Relaxed structures from a DFT study of Cd on Ga's site at the I1 stacking fault on (0001) in GaN (P63mc)

They can include metastable forms and reference structures, such as a clean host or a free molecule. Learned potentials proposed many of the starting structures, and made any amorphous part.

A guest at one site (CdGa107N108, charge -1), relaxed in r2SCAN:
216
Lattice="9.551 -5.5143 0 0 11.0286 0 -1.5918 0.9191 23.3344" pbc="T T T"
Ga 3.183 -0.009 0.03
Ga 1.584 2.761 0.03
Ga 4.783 2.761 0.03
N 7.956 -2.756 1.958
N 0.001 0.001 1.957
N 3.183 -0.024 1.994
N 6.366 0.001 1.957
N 1.571 2.769 1.994
N 4.796 2.769 1.994
N 7.962 2.758 1.958
N -0.003 5.516 1.958
N 3.183 5.512 1.957
N 6.37 5.516 1.958
N 1.591 8.268 1.958
N 4.776 8.268 1.958
Ga 6.367 -3.676 2.589
Ga 4.779 -0.925 2.6
Ga 7.957 -0.918 2.588
Ga -0.007 1.837 2.6
Ga 3.183 1.838 2.568
Ga 6.374 1.837 2.6
Ga 1.588 4.601 2.6
Ga 4.778 4.601 2.6
Ga 7.96 4.596 2.588
Ga 0 7.352 2.589
Ga 3.183 7.35 2.588
Ga 1.588 10.103 2.6
N 6.367 -3.676 4.547
N 7.96 -0.92 4.547
N 3.183 1.838 4.542
N 7.958 4.594 4.547
N 0 7.352 4.547
N 3.183 7.353 4.547
N 4.78 -0.922 4.556
N -0.005 1.835 4.556
N 6.372 1.835 4.556
N 1.592 4.6 4.556
N 4.775 4.6 4.556
N 1.587 10.107 4.556
Ga 7.957 -2.757 5.184
Ga 3.183 0.002 5.176
Ga 6.37 -0.002 5.186
Ga 1.593 2.756 5.176
Ga 4.773 2.756 5.176
Ga 7.96 2.757 5.184
Ga -0.001 5.515 5.184
Ga 3.183 5.517 5.186
Ga 6.368 5.515 5.184
Ga 1.591 8.27 5.184
Ga 4.776 8.27 5.184
Ga -0.003 11.027 5.186
N 7.958 -2.757 7.138
N 3.183 0 7.133
N 6.368 -0.001 7.139
N 1.591 2.757 7.134
N 4.775 2.757 7.133
N 7.96 2.758 7.138
N -0.001 5.514 7.138
N 3.183 5.515 7.139
N 6.368 5.515 7.138
N 1.592 8.27 7.138
N 4.775 8.27 7.138
N -0.001 11.028 7.139
Ga 6.367 -3.676 7.774
Ga 1.592 -0.919 7.771
Ga 4.774 -0.919 7.771
Ga 7.959 -0.919 7.775
Ga 0 1.839 7.772
Ga 3.183 1.838 7.77
Ga 6.366 1.839 7.771
Ga 1.591 4.594 7.772
Ga 4.775 4.594 7.771
Ga 7.959 4.595 7.775
Ga 0 7.352 7.774
Ga 3.183 7.352 7.775
N 6.367 -3.676 9.725
N 1.592 -0.919 9.723
N 4.775 -0.919 9.723
N 7.959 -0.92 9.725
N 0 1.838 9.724
N 3.183 1.838 9.723
N 6.367 1.838 9.723
N 1.591 4.595 9.724
N 4.775 4.595 9.723
N 7.959 4.595 9.725
N 0 7.352 9.725
N 3.184 7.352 9.725
Ga 4.775 -2.757 10.362
Ga 7.96 -2.757 10.364
Ga 0.001 0 10.363
Ga 3.183 0 10.362
Ga 6.367 0 10.36
Ga 1.592 2.757 10.363
Ga 4.775 2.757 10.362
Ga 7.959 2.757 10.362
Ga 0 5.513 10.364
Ga 3.184 5.513 10.363
Ga 6.367 5.514 10.361
Ga 1.592 8.272 10.361
N 4.775 -2.757 12.311
N 7.959 -2.757 12.313
N 0 -0.001 12.312
N 3.183 0 12.312
N 6.367 -0.001 12.309
N 1.592 2.757 12.313
N 4.775 2.757 12.312
N 7.959 2.757 12.311
N -0.001 5.513 12.313
N 3.184 5.513 12.313
N 6.366 5.514 12.309
N 1.591 8.272 12.309
Ga 6.366 -1.837 12.958
Ga 1.592 0.92 12.962
Ga 4.776 0.918 12.956
Ga 7.957 0.919 12.958
Ga 0.001 3.675 12.963
Ga 3.183 3.675 12.962
Ga 6.368 3.677 12.958
Ga 1.592 6.435 12.956
Ga 4.776 6.433 12.958
Ga 7.958 6.432 12.956
Ga 0 9.189 12.958
Ga 3.183 9.189 12.958
N 6.364 -1.836 14.902
N 1.591 0.919 14.907
N 4.778 0.917 14.898
N 7.956 0.92 14.902
N 0 3.676 14.908
N 3.183 3.676 14.908
N 6.37 3.678 14.902
N 1.592 6.437 14.898
N 4.778 6.434 14.902
N 7.955 6.431 14.898
N 0 9.187 14.902
N 3.183 9.187 14.902
Ga 7.954 -2.76 15.546
Ga 3.188 -0.003 15.546
Ga 4.78 2.754 15.546
Ga 0 5.52 15.546
Ga 3.183 5.52 15.546
Ga -0.005 11.025 15.546
Ga 4.775 -2.757 15.554
Ga 6.367 -0.001 15.556
Ga 1.592 2.757 15.567
Ga 7.959 2.757 15.554
Ga 6.366 5.514 15.556
Ga 1.591 8.272 15.556
N 4.775 -2.758 17.496
N 7.944 -2.766 17.482
N 3.198 -0.009 17.482
N 6.37 -0.002 17.502
N 4.79 2.749 17.482
N 1.592 2.757 17.514
N 7.959 2.757 17.496
N -0.001 5.531 17.482
N 3.184 5.531 17.482
N 6.364 5.512 17.502
N 1.592 8.274 17.502
N -0.015 11.02 17.482
Ga 7.96 -4.595 18.147
Ga 1.591 0.892 18.135
Ga 4.774 0.919 18.147
Ga -0.023 3.689 18.135
Ga 3.206 3.689 18.135
Ga 1.592 6.432 18.147
Ga 3.186 -1.839 18.151
Ga 6.365 -1.84 18.151
Ga 7.959 0.921 18.151
Ga 6.369 3.674 18.151
Ga 4.775 6.435 18.151
Ga -0.003 9.189 18.151
N 1.591 0.705 20.022
N -0.185 3.783 20.022
N 3.368 3.783 20.022
N 7.964 -4.593 20.099
N 6.332 -1.83 20.099
N 4.77 0.922 20.099
N 7.934 0.945 20.099
N 6.402 3.685 20.099
N 1.592 6.427 20.099
N 4.8 6.459 20.099
N -0.01 9.155 20.099
N 3.193 9.155 20.099
Ga 4.775 -2.757 20.745
Ga 7.935 -2.742 20.731
Ga 3.183 -0.029 20.731
Ga 6.361 0.003 20.734
Ga 4.799 2.772 20.731
Ga 7.959 2.757 20.745
Ga -0.025 5.527 20.731
Ga 3.209 5.527 20.732
Ga 6.373 5.517 20.734
Ga 1.592 8.265 20.734
Ga 0.001 11 20.731
Cd 1.591 2.757 20.753
N 4.775 -2.757 22.704
N 7.955 -2.754 22.698
N 3.182 -0.005 22.698
N 6.364 0.001 22.696
N 4.779 2.76 22.698
N 7.959 2.757 22.704
N -0.005 5.515 22.698
N 3.188 5.516 22.698
N 6.37 5.516 22.696
N 1.592 8.268 22.696
N 0.001 11.024 22.698
N 1.592 2.757 22.937
Ga 6.367 -1.837 23.332
Ga -1.586 0.922 23.327
Ga 4.769 0.922 23.327
Ga 7.957 0.918 23.332
Ga 6.367 3.677 23.332
Ga 1.592 6.426 23.327
Ga 4.777 6.433 23.332
Ga 0.001 9.189 23.332
Ga 3.182 9.189 23.332

A guest at one site (CdGa107N108, charge -1), relaxed in r2SCAN:
216
Lattice="9.551 -5.5143 0 0 11.0286 0 -1.5918 0.9191 23.3344" pbc="T T T"
Cd 0 0 0.01
Ga 6.367 0 0.003
Ga 3.183 5.514 0.003
N 4.778 -2.759 1.953
N 7.96 -2.753 1.955
N 3.187 -0.004 1.955
N 6.367 0 1.961
N 1.59 2.762 1.955
N 4.772 2.755 1.953
N 7.954 2.755 1.955
N 0 5.517 1.953
N 3.183 5.514 1.961
N 6.363 5.511 1.955
N 1.596 8.27 1.955
N 0 0 2.194
Ga 6.373 -3.68 2.584
Ga 1.599 -0.924 2.622
Ga 4.776 -0.921 2.589
Ga 7.96 -0.918 2.589
Ga 0 1.847 2.622
Ga 3.178 1.834 2.585
Ga 6.366 1.838 2.589
Ga 1.591 4.596 2.589
Ga 4.775 4.593 2.589
Ga 7.951 4.59 2.622
Ga 0 7.359 2.585
Ga 3.185 7.352 2.589
N 6.369 -3.677 4.549
N 4.779 -0.921 4.55
N 7.959 -0.916 4.55
N 3.182 1.837 4.549
N 6.364 1.836 4.55
N 1.592 4.599 4.55
N 4.772 4.594 4.55
N 0 7.354 4.549
N 3.186 7.35 4.55
N 1.612 -0.931 4.586
N 0 1.861 4.586
N 7.939 4.583 4.586
Ga 4.777 -2.758 5.18
Ga 7.955 -2.752 5.192
Ga 0 0 5.16
Ga 3.19 0 5.192
Ga 6.367 0 5.181
Ga 1.595 2.763 5.192
Ga 4.774 2.756 5.18
Ga 7.956 2.751 5.192
Ga 0 5.516 5.18
Ga 3.183 5.514 5.181
Ga 6.36 5.514 5.192
Ga 1.595 8.265 5.192
N 4.774 -2.757 7.139
N 7.954 -2.755 7.148
N 0 0 7.133
N 3.188 0.003 7.148
N 6.367 0 7.139
N 1.596 2.76 7.148
N 4.776 2.757 7.139
N 7.959 2.751 7.148
N 0 5.513 7.139
N 3.183 5.514 7.139
N 6.362 5.517 7.148
N 1.592 8.266 7.148
Ga 6.365 -3.675 7.778
Ga 1.59 -0.918 7.767
Ga 4.777 -0.92 7.776
Ga 7.959 -0.918 7.776
Ga 0 1.836 7.768
Ga 3.186 1.839 7.778
Ga 6.366 1.837 7.776
Ga 1.592 4.597 7.776
Ga 4.774 4.595 7.776
Ga 7.961 4.596 7.768
Ga 0 7.349 7.778
Ga 3.185 7.351 7.776
N 6.366 -3.676 9.732
N 1.592 -0.919 9.725
N 4.776 -0.92 9.73
N 7.959 -0.918 9.73
N 0 1.838 9.726
N 3.184 1.839 9.731
N 6.366 1.837 9.73
N 1.592 4.596 9.73
N 4.774 4.594 9.73
N 7.959 4.595 9.726
N 0 7.351 9.731
N 3.185 7.352 9.73
Ga 4.776 -2.758 10.366
Ga 7.96 -2.758 10.362
Ga 0 0 10.36
Ga 3.183 -0.001 10.361
Ga 6.367 -0.001 10.364
Ga 1.59 2.757 10.362
Ga 4.775 2.757 10.365
Ga 7.958 2.758 10.362
Ga 0 5.514 10.365
Ga 3.184 5.514 10.364
Ga 6.368 5.513 10.362
Ga 1.592 8.272 10.361
N 4.776 -2.758 12.318
N 7.959 -2.758 12.316
N -0.001 0 12.314
N 3.183 0 12.315
N 6.367 -0.001 12.316
N 1.591 2.757 12.316
N 4.776 2.757 12.317
N 7.959 2.758 12.316
N 0 5.514 12.317
N 3.184 5.514 12.316
N 6.367 5.514 12.316
N 1.591 8.272 12.315
Ga 7.959 -4.596 12.959
Ga 3.183 -1.838 12.958
Ga 6.368 -1.839 12.96
Ga 1.591 0.918 12.959
Ga 4.775 0.918 12.958
Ga 7.959 0.919 12.958
Ga -0.001 3.676 12.96
Ga 3.183 3.676 12.958
Ga 6.367 3.677 12.96
Ga 1.592 6.434 12.958
Ga 4.776 6.432 12.96
Ga 0 9.191 12.959
N 7.959 -4.596 14.907
N 3.183 -1.838 14.904
N 6.368 -1.838 14.908
N 1.591 0.918 14.907
N 4.775 0.919 14.905
N 7.959 0.918 14.904
N -0.001 3.676 14.908
N 3.184 3.676 14.904
N 6.367 3.676 14.908
N 1.592 6.433 14.905
N 4.775 6.432 14.908
N 0 9.191 14.907
Ga 4.774 -2.757 15.548
Ga 1.593 2.757 15.548
Ga 7.959 2.756 15.548
Ga 7.959 -2.759 15.555
Ga -0.001 0 15.554
Ga 3.184 -0.001 15.55
Ga 6.367 0.001 15.55
Ga 4.774 2.757 15.55
Ga -0.001 5.515 15.55
Ga 3.182 5.513 15.55
Ga 6.368 5.515 15.555
Ga 1.593 8.271 15.55
N 4.772 -2.755 17.49
N 7.959 -2.757 17.5
N 0 0 17.499
N 3.186 -0.002 17.494
N 6.367 0.003 17.494
N 1.595 2.759 17.49
N 4.772 2.756 17.494
N 7.959 2.753 17.49
N -0.001 5.518 17.494
N 3.181 5.512 17.494
N 6.367 5.514 17.5
N 1.595 8.27 17.494
Ga 3.183 -1.838 18.148
Ga 6.362 -1.836 18.138
Ga 1.596 0.922 18.139
Ga 4.775 0.919 18.146
Ga 7.959 0.918 18.148
Ga 0.005 3.679 18.138
Ga 3.184 3.676 18.148
Ga 6.367 3.67 18.138
Ga 1.591 6.433 18.146
Ga 4.77 6.436 18.139
Ga 0 9.185 18.139
Ga 7.959 -4.596 18.159
N 7.959 -4.596 20.106
N 3.18 -1.837 20.094
N 6.353 -1.83 20.074
N 1.606 0.927 20.074
N 4.775 0.919 20.089
N 7.959 0.915 20.094
N 0.014 3.684 20.074
N 3.186 3.678 20.094
N 6.367 3.659 20.074
N 1.592 6.433 20.089
N 4.761 6.441 20.074
N 0 9.174 20.074
Ga 4.776 -2.758 20.739
Ga 7.959 -2.731 20.727
Ga 0.022 -0.013 20.727
Ga 3.185 0.001 20.743
Ga 6.365 0 20.743
Ga 1.59 2.756 20.739
Ga 4.776 2.754 20.743
Ga 7.959 2.758 20.739
Ga 0.002 5.515 20.743
Ga 3.182 5.516 20.743
Ga 6.344 5.501 20.727
Ga 1.591 8.269 20.743
N 7.959 -2.544 22.615
N 0.185 -0.107 22.615
N 6.182 5.407 22.615
N 4.781 -2.761 22.691
N 3.219 -0.009 22.691
N 6.357 0.034 22.691
N 4.75 2.731 22.691
N 1.586 2.754 22.691
N 7.959 2.763 22.691
N 0.01 5.549 22.691
N 3.148 5.505 22.691
N 1.617 8.245 22.691
Ga 3.189 -1.842 23.326
Ga 6.368 -1.81 23.324
Ga 1.616 0.904 23.324
Ga -0.001 3.704 23.324
Ga 3.178 3.673 23.326
Ga 6.342 3.662 23.324
Ga -1.592 6.44 23.326
Ga 4.751 6.418 23.324
Ga 0.025 9.177 23.324
